Relaxed crystal structures

SbTeSe3 (P21/m), relaxed in r2SCAN+rVV10:
{"group": "P2_1/m", "cell": {"a": 6.328, "b": 4.156, "c": 11.437, "beta": 97.55}, "sites": [["Sb", "2e", 0.257, 0.25, 0.0108], ["Te", "2e", 0.3717, 0.25, 0.3581], ["Se", "2e", 0.5635, 0.25, 0.834], ["Se", "2e", 0.7341, 0.25, 0.4579], ["Se", "2e", 0.9243, 0.25, 0.1348]]}

Lu7Ni2Te2 (Imm2), relaxed in r2SCAN+rVV10:
{"group": "Imm2", "cell": {"a": 3.775, "b": 14.994, "c": 9.317}, "sites": [["Lu", "2a", 0, 0, 0], ["Lu", "4d", 0, 0.1347, 0.4165], ["Lu", "4d", 0, 0.3141, 0.622], ["Lu", "4d", 0, 0.3543, 0.2717], ["Ni", "4d", 0, 0.2362, 0.9308], ["Te", "2a", 0, 0, 0.6602], ["Te", "2b", 0, 0.5, 0.7652]]}

Er5Co2Te2 (Cmcm), relaxed in r2SCAN+rVV10:
{"group": "Cmcm", "cell": {"a": 3.865, "b": 14.918, "c": 14.755}, "sites": [["Er", "4c", 0, 0.1055, 0.25], ["Er", "8f", 0, 0.2422, 0.6312], ["Er", "8f", 0, 0.4627, 0.1248], ["Co", "4c", 0, 0.3231, 0.25], ["Co", "4c", 0, 0.9129, 0.25], ["Te", "8f", 0, 0.1186, 0.0378]]}

Lu7Pd2Te2 (Imm2), relaxed in r2SCAN+rVV10:
{"group": "Imm2", "cell": {"a": 3.869, "b": 15.142, "c": 9.402}, "sites": [["Lu", "2a", 0, 0, 0], ["Lu", "4d", 0, 0.1304, 0.4139], ["Lu", "4d", 0, 0.3165, 0.6246], ["Lu", "4d", 0, 0.3568, 0.2655], ["Pd", "4d", 0, 0.2368, 0.9308], ["Te", "2a", 0, 0, 0.6589], ["Te", "2b", 0, 0.5, 0.7642]]}

Er7Au2Te2 (C2/m), relaxed in r2SCAN+rVV10:
{"group": "C2/m", "cell": {"a": 17.866, "b": 3.966, "c": 16.903, "beta": 104.31}, "sites": [["Er", "2a", 0, 0, 0], ["Er", "2d", 0, 0.5, 0.5], ["Er", "4i", 0.0012, 0, 0.3334], ["Er", "4i", 0.175, 0, 0.5293], ["Er", "4i", 0.1904, 0, 0.3196], ["Er", "4i", 0.2207, 0, 0.8067], ["Er", "4i", 0.3376, 0, 0.0181], ["Er", "4i", 0.4264, 0, 0.8293], ["Au", "4i", 0.1697, 0, 0.1126], ["Au", "4i", 0.3828, 0, 0.6019], ["Te", "4i", 0.0662, 0, 0.8506], ["Te", "4i", 0.3658, 0, 0.3382]]}

Tb6CoTe2 (Pmc21), relaxed in r2SCAN+rVV10:
{"group": "Pmc2_1", "cell": {"a": 3.925, "b": 14.327, "c": 8.395}, "sites": [["Tb", "2a", 0, 0.0448, 0], ["Tb", "2a", 0, 0.2498, 0.3853], ["Tb", "2a", 0, 0.4452, 0.9801], ["Tb", "2b", 0.5, 0.1359, 0.6787], ["Tb", "2b", 0.5, 0.2459, 0.025], ["Tb", "2b", 0.5, 0.3686, 0.6617], ["Co", "2a", 0, 0.2701, 0.8058], ["Te", "2b", 0.5, 0.0824, 0.295], ["Te", "2b", 0.5, 0.4164, 0.2828]]}

Tb6CoTe2 (Pmc21), no spin, relaxed in r2SCAN+rVV10:
{"group": "Pmc2_1", "cell": {"a": 3.921, "b": 14.328, "c": 8.365}, "sites": [["Tb", "2a", 0, 0.0451, 0], ["Tb", "2a", 0, 0.2501, 0.3866], ["Tb", "2a", 0, 0.4444, 0.9811], ["Tb", "2b", 0.5, 0.1352, 0.6783], ["Tb", "2b", 0.5, 0.2452, 0.0264], ["Tb", "2b", 0.5, 0.3675, 0.6641], ["Co", "2a", 0, 0.2711, 0.8094], ["Te", "2b", 0.5, 0.0826, 0.2963], ["Te", "2b", 0.5, 0.4167, 0.2847]]}

PdTeI (P42/mmc), relaxed in r2SCAN+rVV10:
{"group": "P4_2/mmc", "cell": {"a": 7.873, "c": 5.675}, "sites": [["Pd", "4j", 0.2504, 0, 0], ["Te", "4l", 0.2171, 0, 0.5], ["I", "4k", 0.2418, 0.5, 0.5]]}
